Relaxed point defects in MoTaW2 (C2/m)

Each is one defect in a periodic cell, named by the atoms that it adds and removes. Nearby atoms may have rearranged, and its site needn't be the most stable one. Unless it was free, the lattice is the bulk crystal's, which may come from another functional.

Cu in place of one Ta atom (CuMo15Ta14W30), relaxed in r2SCAN:
60
Lattice="6.7706 4.5098 -4.7924 2.2549 -9.0196 -4.7963 -13.5471 4.5098 -0.0116" pbc="T T T"
Mo 2.246 -4.51 -7.973
W 6.779 -4.508 -7.954
W -0.009 -2.259 -7.963
W -4.514 -2.239 -7.97
W 4.511 -2.233 -7.97
Mo -2.278 0.016 -7.982
W 2.254 0.007 -7.961
W -4.501 2.234 -7.979
W -2.263 2.259 -6.467
W -0.005 -4.516 -6.431
Mo 4.527 -4.525 -6.41
W -2.262 -2.277 -6.423
W 2.258 -2.25 -6.43
W -6.798 -2.234 -6.425
W -4.53 -0.002 -6.438
Mo 0.003 0 -6.42
W 4.5 0.003 -6.421
W -6.784 2.239 -6.434
W 2.257 2.245 -6.411
Mo -4.504 4.502 -6.427
Ta -4.528 -6.757 -4.804
Ta 0.012 -6.761 -4.805
Mo -11.265 -4.483 -4.809
Ta -6.805 -4.491 -4.801
Mo -2.261 -4.51 -4.8
Ta 2.283 -4.528 -4.799
Cu -9.034 -2.255 -4.806
Ta -4.533 -2.259 -4.795
Ta 0.006 -2.262 -4.796
Mo -6.804 -0.027 -4.803
Ta -2.26 -0.006 -4.804
Mo 2.262 -0.003 -4.79
Ta -9.03 2.244 -4.808
Ta -4.525 2.245 -4.812
Ta -0.003 2.255 -4.798
Ta 4.519 2.265 -4.784
Ta -6.777 4.51 -4.804
Mo -2.268 4.512 -4.807
Ta 2.254 4.516 -4.792
Ta -4.523 6.775 -4.8
Mo -0.001 -4.517 -3.184
W -2.258 -2.268 -3.166
W 2.263 -2.254 -3.171
W -6.794 -2.242 -3.178
W -9.016 -0.019 -3.186
Mo -4.534 -0.005 -3.185
W 0.016 0.004 -3.165
W -6.784 2.241 -3.171
W -2.263 2.265 -3.186
Mo -9.049 4.518 -3.181
W -4.506 4.507 -3.175
W 2.257 2.251 -3.129
W 0.008 -2.241 -1.633
W -6.793 -0.004 -1.639
Mo -2.242 0.005 -1.619
W 0.018 2.242 -1.626
W -9.039 2.254 -1.633
W -4.518 2.268 -1.638
W -11.308 4.529 -1.63
Mo -6.775 4.517 -1.62

Cu in place of one W atom (CuMo15Ta15W29), relaxed in r2SCAN:
60
Lattice="6.7706 4.5098 -4.7924 2.2549 -9.0196 -4.7963 -13.5471 4.5098 -0.0116" pbc="T T T"
Mo 2.247 -4.498 -7.976
W 6.777 -4.502 -7.961
W 0.004 -2.255 -7.957
W -4.517 -2.236 -7.966
W 4.499 -2.219 -7.958
Mo -2.264 0.003 -7.981
W -4.516 2.244 -7.968
Cu 2.267 0.003 -7.944
W -0.003 -4.506 -6.431
Mo 4.525 -4.509 -6.41
W -2.263 -2.264 -6.422
W -6.77 -2.247 -6.426
W 2.259 -2.242 -6.427
W -4.53 0.005 -6.434
Mo 0.013 0.001 -6.424
W 4.503 0.002 -6.429
W 2.255 2.247 -6.427
W -6.777 2.251 -6.433
W -2.258 2.264 -6.428
Mo -4.503 4.515 -6.417
Ta -0.001 -6.756 -4.794
Ta -4.512 -6.73 -4.786
Ta -6.754 -4.508 -4.791
Mo -2.264 -4.505 -4.797
Ta 2.264 -4.513 -4.79
Ta -9.025 -2.262 -4.804
Ta -4.516 -2.282 -4.785
Ta 0.001 -2.254 -4.801
Ta 4.516 -2.25 -4.797
Mo -6.768 -0.003 -4.806
Ta -2.273 -0.005 -4.791
Mo 2.255 0.001 -4.845
Ta -4.514 2.259 -4.799
Ta 0.002 2.252 -4.799
Ta 4.513 2.254 -4.797
Ta -6.765 4.514 -4.794
Mo -2.247 4.517 -4.802
Ta 2.252 4.524 -4.789
Ta -4.508 6.775 -4.799
Mo -0.008 -4.508 -3.175
W -6.764 -2.251 -3.164
W -2.27 -2.287 -3.166
W 2.262 -2.242 -3.168
W -9.01 -0.002 -3.175
Mo -4.524 -0.007 -3.181
W 0.006 -0.005 -3.175
W -6.768 2.244 -3.169
W 2.257 2.246 -3.168
W -2.256 2.269 -3.168
Mo -9.039 4.513 -3.188
W -4.496 4.519 -3.172
W -11.298 4.51 -1.66
W 0.001 -2.243 -1.631
W -6.779 -0.002 -1.636
Mo -2.251 0.002 -1.616
W 0.004 2.241 -1.631
W -9.022 2.253 -1.631
W -4.516 2.273 -1.629
Mo -6.755 4.512 -1.62
Mo 0.002 0.002 -0.004

Cu in place of one Mo atom (CuMo14Ta15W30), relaxed in r2SCAN:
60
Lattice="6.7706 4.5098 -4.7924 2.2549 -9.0196 -4.7963 -13.5471 4.5098 -0.0116" pbc="T T T"
Mo 2.241 -4.503 -7.978
W 6.783 -4.507 -7.963
W -0.014 -2.252 -7.955
W -4.5 -2.214 -7.967
W 4.517 -2.243 -7.961
W 2.266 0.002 -7.965
W -4.496 2.219 -7.969
Cu -2.277 0.001 -7.919
W -0.006 -4.509 -6.427
Mo 4.526 -4.503 -6.417
W -2.257 -2.283 -6.424
W -6.78 -2.245 -6.425
W 2.26 -2.239 -6.423
W -4.54 0.001 -6.431
Mo 0.017 -0.001 -6.421
W 4.507 0.003 -6.421
W -6.773 2.245 -6.436
W 2.258 2.245 -6.427
W -2.256 2.284 -6.427
Mo -4.504 4.509 -6.424
Ta -4.52 -6.755 -4.798
Ta 0.007 -6.77 -4.798
Mo -11.281 -4.508 -4.807
Ta -6.792 -4.507 -4.791
Mo -2.255 -4.513 -4.796
Ta 2.267 -4.517 -4.797
Ta -9.033 -2.277 -4.792
Ta -4.517 -2.255 -4.804
Ta 0.004 -2.253 -4.801
Mo -6.78 -0.002 -4.799
Ta -2.257 0 -4.844
Mo 2.266 0.004 -4.788
Ta -9.027 2.261 -4.803
Ta -4.513 2.254 -4.806
Ta -0.002 2.256 -4.801
Ta 4.523 2.262 -4.792
Ta -6.765 4.522 -4.803
Mo -2.262 4.521 -4.797
Ta 2.257 4.512 -4.799
Ta -4.516 6.795 -4.788
Mo 0.004 -4.514 -3.179
W -6.78 -2.253 -3.164
W -2.253 -2.263 -3.173
W 2.264 -2.242 -3.162
W -9.019 -0.003 -3.176
Mo -4.528 -0.003 -3.192
W 0.01 0.002 -3.175
W -6.772 2.246 -3.173
W 2.258 2.25 -3.163
W -2.257 2.265 -3.175
Mo -9.027 4.522 -3.181
W -4.504 4.518 -3.174
W 0.007 -2.236 -1.629
W -6.784 0.005 -1.634
Mo -2.252 0.002 -1.641
W 0.005 2.241 -1.629
W -9.034 2.251 -1.63
W -4.512 2.27 -1.636
W -11.302 4.512 -1.634
Mo -6.762 4.51 -1.628
